Relaxed surfaces of MnO2 (P42/mnm)

Miller indices refer to the conventional cell with roughly a = 4.4 Å, c = 2.9 Å. A slab's termination, or an adsorbate's site, needn't be the most stable one. Unless it was free, the lattice is the bulk crystal's, which may come from another functional.

A (110) slab with H added as an adsorbate (HMn12O24, net moment 3 μB), relaxed in r2SCAN+U with the first 12 atoms held:
37
Lattice="5.7588 0 0 0 6.2041 0 0 0 22.901" pbc="T T F"
O 5.754 0.002 5.832
O 2.874 0.002 5.885
O 1.401 1.903 6.88
O 4.348 1.904 6.883
O 1.401 4.305 6.886
O 4.348 4.306 6.882
Mn 1.466 0.003 7.039
Mn 4.283 0.002 7.039
Mn 2.875 3.104 7.035
Mn 5.754 3.104 7.17
O 2.875 0.003 8.283
O 5.754 0.003 8.294
O 2.874 3.095 9.035
O 5.754 3.091 8.975
O 1.434 1.208 10.22
O 4.298 1.207 10.208
Mn 1.44 3.099 10.192
Mn 4.309 3.098 10.193
O 1.448 4.988 10.183
O 4.318 4.988 10.199
Mn 2.874 6.197 10.189
Mn 5.754 6.2 10.22
O 5.755 3.104 11.341
O 2.874 3.116 11.425
O 2.874 6.164 12.115
O 5.755 6.178 12.129
Mn 2.874 3.081 13.242
Mn 5.754 3.071 13.299
Mn 1.489 6.177 13.369
Mn 4.262 6.183 13.37
O 1.477 1.883 13.482
O 4.282 1.881 13.468
O 1.451 4.275 13.535
O 4.289 4.274 13.54
O 2.876 6.183 14.538
O 5.752 0.046 14.627
H 5.751 5.527 15.266

A (110) slab with H added as an adsorbate (HMn12O24, net moment 3 μB), relaxed in r2SCAN+U with the first 12 atoms held:
37
Lattice="5.7588 0 0 0 6.2041 0 0 0 22.901" pbc="T T F"
O 5.754 0.002 5.832
O 2.874 0.002 5.885
O 1.401 1.903 6.88
O 4.348 1.904 6.883
O 1.401 4.305 6.886
O 4.348 4.306 6.882
Mn 1.466 0.003 7.039
Mn 4.283 0.002 7.039
Mn 2.875 3.104 7.035
Mn 5.754 3.104 7.17
O 2.875 0.003 8.283
O 5.754 0.003 8.294
O 2.875 3.12 9.033
O 5.754 3.121 8.977
Mn 2.874 0.015 10.233
Mn 5.754 0.016 10.174
O 1.436 1.225 10.187
O 4.313 1.225 10.188
Mn 1.435 3.115 10.196
Mn 4.314 3.115 10.196
O 1.435 5.007 10.216
O 4.313 5.007 10.215
O 2.874 3.101 11.413
O 5.754 3.104 11.357
O 2.874 0.043 12.124
O 5.754 0.057 12.118
Mn 2.874 3.148 13.219
Mn 1.395 0.033 13.365
Mn 4.355 0.034 13.366
Mn 5.754 3.133 13.351
O 1.472 1.94 13.55
O 1.458 4.34 13.475
O 4.291 4.339 13.472
O 4.278 1.94 13.552
O 5.754 0.026 14.529
O 2.874 6.178 14.642
H 2.875 0.773 15.182

A (110) slab with H added as an adsorbate (HMn12O24, net moment 3 μB), relaxed in r2SCAN+U with the first 12 atoms held:
37
Lattice="5.7588 0 0 0 6.2041 0 0 0 22.901" pbc="T T F"
O 5.754 0.002 5.832
O 2.874 0.002 5.885
O 1.401 1.903 6.88
O 4.348 1.904 6.883
O 1.401 4.305 6.886
O 4.348 4.306 6.882
Mn 1.466 0.003 7.039
Mn 4.283 0.002 7.039
Mn 2.875 3.104 7.035
Mn 5.754 3.104 7.17
O 2.875 0.003 8.283
O 5.754 0.003 8.294
O 2.875 3.086 9.02
O 5.754 3.088 8.969
O 1.443 1.203 10.216
O 4.307 1.203 10.216
Mn 1.482 3.094 10.198
Mn 4.267 3.094 10.199
O 1.442 4.983 10.186
O 4.306 4.984 10.187
Mn 2.875 6.194 10.202
Mn 5.754 6.195 10.201
O 2.874 3.107 11.386
O 5.754 3.109 11.407
O 2.874 6.154 12.116
O 5.754 6.167 12.124
Mn 5.754 3.062 13.192
Mn 2.875 3.076 13.405
Mn 1.468 6.176 13.364
Mn 4.281 6.176 13.364
O 1.403 1.872 13.476
O 4.346 1.872 13.473
O 1.39 4.269 13.55
O 4.36 4.27 13.552
O 2.875 6.183 14.524
O 5.754 0.027 14.647
H 5.751 5.423 15.174
